Relaxed structures: I41/amd Sn(110) on Pnma Co2Si(001)

7 cells of Sn(110) on 5 of Co2Si(001), with [1-1-5] along [120]; the film is strained by −0.4% and −4.2% in the plane and +2.2% along its normal. The learned potential PET-MAD placed the film on the substrate, for up to three pairs of terminations. DFT then relaxed up to 6 Å on each side of the interface, with the rest of the substrate held and the rest of the film rigid, and the same atoms of each slab alone.

The interface (Co80Si40Sn42), relaxed in r2SCAN+rVV10:
162
Lattice="-7.3186 4.7977 0 -3.6593 -9.5954 0 0 0 38.4" pbc="T T F"
Co -10.064 -3.395 6.582
Co -6.405 -3.395 6.582
Co -2.745 -3.395 6.582
Co -6.404 1.402 6.582
Co -2.745 1.403 6.582
Si -6.407 -5.864 6.734
Si -2.747 -5.864 6.734
Si -6.407 -1.066 6.734
Si -2.747 -1.066 6.734
Si -6.407 3.731 6.734
Co -8.235 -4.614 7.498
Co -4.576 -4.614 7.498
Co -8.235 0.183 7.498
Co -4.576 0.184 7.498
Co -0.917 0.183 7.498
Co -4.577 -6.982 7.852
Co -8.236 -2.184 7.852
Co -4.577 -2.184 7.852
Co -0.918 -2.184 7.852
Co -4.577 2.614 7.852
Si -10.064 -3.295 8.766
Si -6.405 -3.295 8.766
Si -2.746 -3.295 8.766
Si -6.405 1.503 8.766
Si -2.746 1.503 8.766
Co -6.405 -5.622 9.028
Co -2.745 -5.622 9.028
Co -6.405 -0.825 9.028
Co -2.745 -0.825 9.028
Co -6.405 3.973 9.028
Co -4.576 -8.784 9.869
Co -8.235 -3.986 9.869
Co -4.576 -3.986 9.869
Co -8.235 0.811 9.869
Co -4.576 0.811 9.869
Si -8.233 -6.271 10.151
Si -4.574 -6.271 10.151
Si -8.233 -1.473 10.151
Si -4.574 -1.473 10.151
Si -0.915 -1.473 10.151
Co -6.404 -7.375 10.968
Co -10.063 -2.577 10.968
Co -6.404 -2.577 10.968
Co -2.744 -2.577 10.968
Co -6.404 2.221 10.968
Co -10.063 -4.978 11.4
Co -6.404 -4.978 11.4
Co -2.745 -4.978 11.4
Co -6.404 -0.18 11.4
Co -2.745 -0.18 11.4
Si -4.574 -8.642 12.166
Si -8.233 -3.844 12.166
Si -4.574 -3.844 12.166
Si -8.233 0.953 12.166
Si -4.574 0.953 12.166
Co -8.233 -6.37 12.452
Co -4.574 -6.37 12.452
Co -8.233 -1.573 12.452
Co -4.574 -1.573 12.452
Co -0.915 -1.573 12.452
Co -10.063 -3.225 13.357
Co -6.404 -3.225 13.357
Co -2.744 -3.225 13.357
Co -6.404 1.573 13.357
Co -2.744 1.573 13.357
Si -6.404 -5.751 13.643
Si -2.744 -5.751 13.643
Si -6.404 -0.953 13.643
Si -2.744 -0.953 13.643
Si -6.404 3.844 13.643
Co -8.235 -4.596 14.42
Co -4.574 -4.596 14.425
Co -8.233 0.2 14.424
Co -4.574 0.204 14.426
Co -0.915 0.2 14.428
Co -4.577 -6.995 14.857
Co -8.229 -2.197 14.852
Co -4.566 -2.192 14.871
Co -0.912 -2.195 14.866
Co -4.578 2.607 14.872
Si -10.065 -3.325 15.665
Si -6.398 -3.319 15.665
Si -2.736 -3.329 15.671
Si -6.401 1.467 15.664
Si -2.747 1.471 15.664
Co -6.421 -5.608 15.941
Co -2.738 -5.614 15.941
Co -6.381 -0.82 15.945
Co -2.751 -0.818 15.949
Co -6.401 3.989 15.949
Co -4.581 -8.753 16.819
Co -8.227 -3.963 16.795
Co -4.575 -3.971 16.8
Co -8.218 0.808 16.818
Co -4.569 0.836 16.817
Si -4.583 -6.275 17.083
Si -8.22 -1.493 17.085
Si -0.916 -1.471 17.11
Si -8.24 -6.258 17.166
Si -4.566 -1.455 17.186
Co -6.415 -7.416 17.999
Co -10.055 -2.61 17.982
Co -6.39 -2.621 17.999
Co -2.748 -2.629 17.981
Co -6.407 2.18 17.98
Co -10.047 -4.992 18.335
Co -6.437 -5.015 18.331
Co -2.764 -5.006 18.332
Co -6.373 -0.196 18.337
Co -2.738 -0.194 18.334
Si -4.608 -3.846 19.045
Si -8.217 -3.704 19.032
Si -4.513 -8.591 19.073
Si -8.296 1.009 19.058
Si -4.564 0.994 19.071
Co -4.599 -6.305 19.338
Co -8.209 -1.435 19.34
Co -0.913 -1.507 19.363
Co -8.281 -6.327 19.488
Co -4.514 -1.554 19.51
Sn -6.375 -7.033 20.922
Sn -6.544 2.342 20.919
Sn -2.767 -6.156 20.969
Sn -6.398 -0.677 20.966
Sn -2.55 -0.548 20.992
Sn -8.567 -4.653 21.487
Sn -4.359 -3.057 21.61
Sn -3.593 -9.1 23.31
Sn -6.536 -3.781 23.435
Sn -8.12 -1.088 23.401
Sn -4.982 -6.448 23.49
Sn -2.091 -3.192 23.462
Sn -4.129 -0.182 23.567
Sn -5.638 2.466 23.764
Sn -3.493 -4.843 25.545
Sn -9.372 -2.902 25.514
Sn -0.915 -1.391 25.483
Sn -7.713 -5.509 25.602
Sn -5.085 -2.197 25.572
Sn -6.713 0.455 25.62
Sn -2.515 1.317 25.568
Sn -4.087 -7.913 27.681
Sn -5.655 -5.172 27.681
Sn -7.224 -2.43 27.681
Sn -3.042 -1.745 27.681
Sn -8.792 0.311 27.681
Sn -4.61 0.997 27.681
Sn -6.178 3.738 27.681
Sn -6.959 -6.884 29.817
Sn -2.776 -6.198 29.817
Sn -8.527 -4.142 29.817
Sn -4.345 -3.457 29.817
Sn -5.913 -0.715 29.817
Sn -1.731 -0.03 29.817
Sn -7.481 2.026 29.817
Sn -4.868 -6.538 31.889
Sn -10.619 -4.482 31.889
Sn -6.437 -3.797 31.889
Sn -2.255 -3.111 31.889
Sn -8.005 -1.055 31.889
Sn -3.823 -0.37 31.889
Sn -5.391 2.372 31.889

The strained slab of I41/amd Sn(110) alone (Sn42), relaxed in r2SCAN+rVV10:
42
Lattice="-7.3186 4.7977 0 -3.6593 -9.5954 0 0 0 24" pbc="T T F"
Sn -6.876 -6.252 6.672
Sn -2.696 -5.568 6.671
Sn -8.445 -3.511 6.671
Sn -4.265 -2.827 6.671
Sn -5.832 -0.085 6.671
Sn -1.649 0.602 6.671
Sn -7.4 2.657 6.671
Sn -4.58 -6.624 8.719
Sn -10.331 -4.568 8.718
Sn -6.149 -3.882 8.719
Sn -1.968 -3.197 8.717
Sn -7.718 -1.14 8.718
Sn -3.535 -0.455 8.717
Sn -5.103 2.286 8.718
Sn -7.846 -5.145 10.897
Sn -3.664 -4.459 10.897
Sn -9.414 -2.403 10.897
Sn -5.232 -1.717 10.897
Sn -1.05 -1.033 10.897
Sn -6.8 1.024 10.897
Sn -2.618 1.709 10.898
Sn -4.097 -7.897 13.034
Sn -5.665 -5.155 13.034
Sn -7.233 -2.414 13.034
Sn -3.051 -1.729 13.034
Sn -8.801 0.328 13.034
Sn -4.619 1.013 13.034
Sn -6.188 3.755 13.034
Sn -6.968 -6.867 15.169
Sn -2.786 -6.182 15.169
Sn -8.536 -4.126 15.169
Sn -4.354 -3.44 15.169
Sn -5.923 -0.699 15.169
Sn -1.741 -0.014 15.169
Sn -7.491 2.043 15.169
Sn -4.878 -6.522 17.241
Sn -10.628 -4.466 17.241
Sn -6.446 -3.781 17.241
Sn -2.264 -3.095 17.241
Sn -8.014 -1.039 17.241
Sn -3.832 -0.354 17.241
Sn -5.401 2.388 17.241
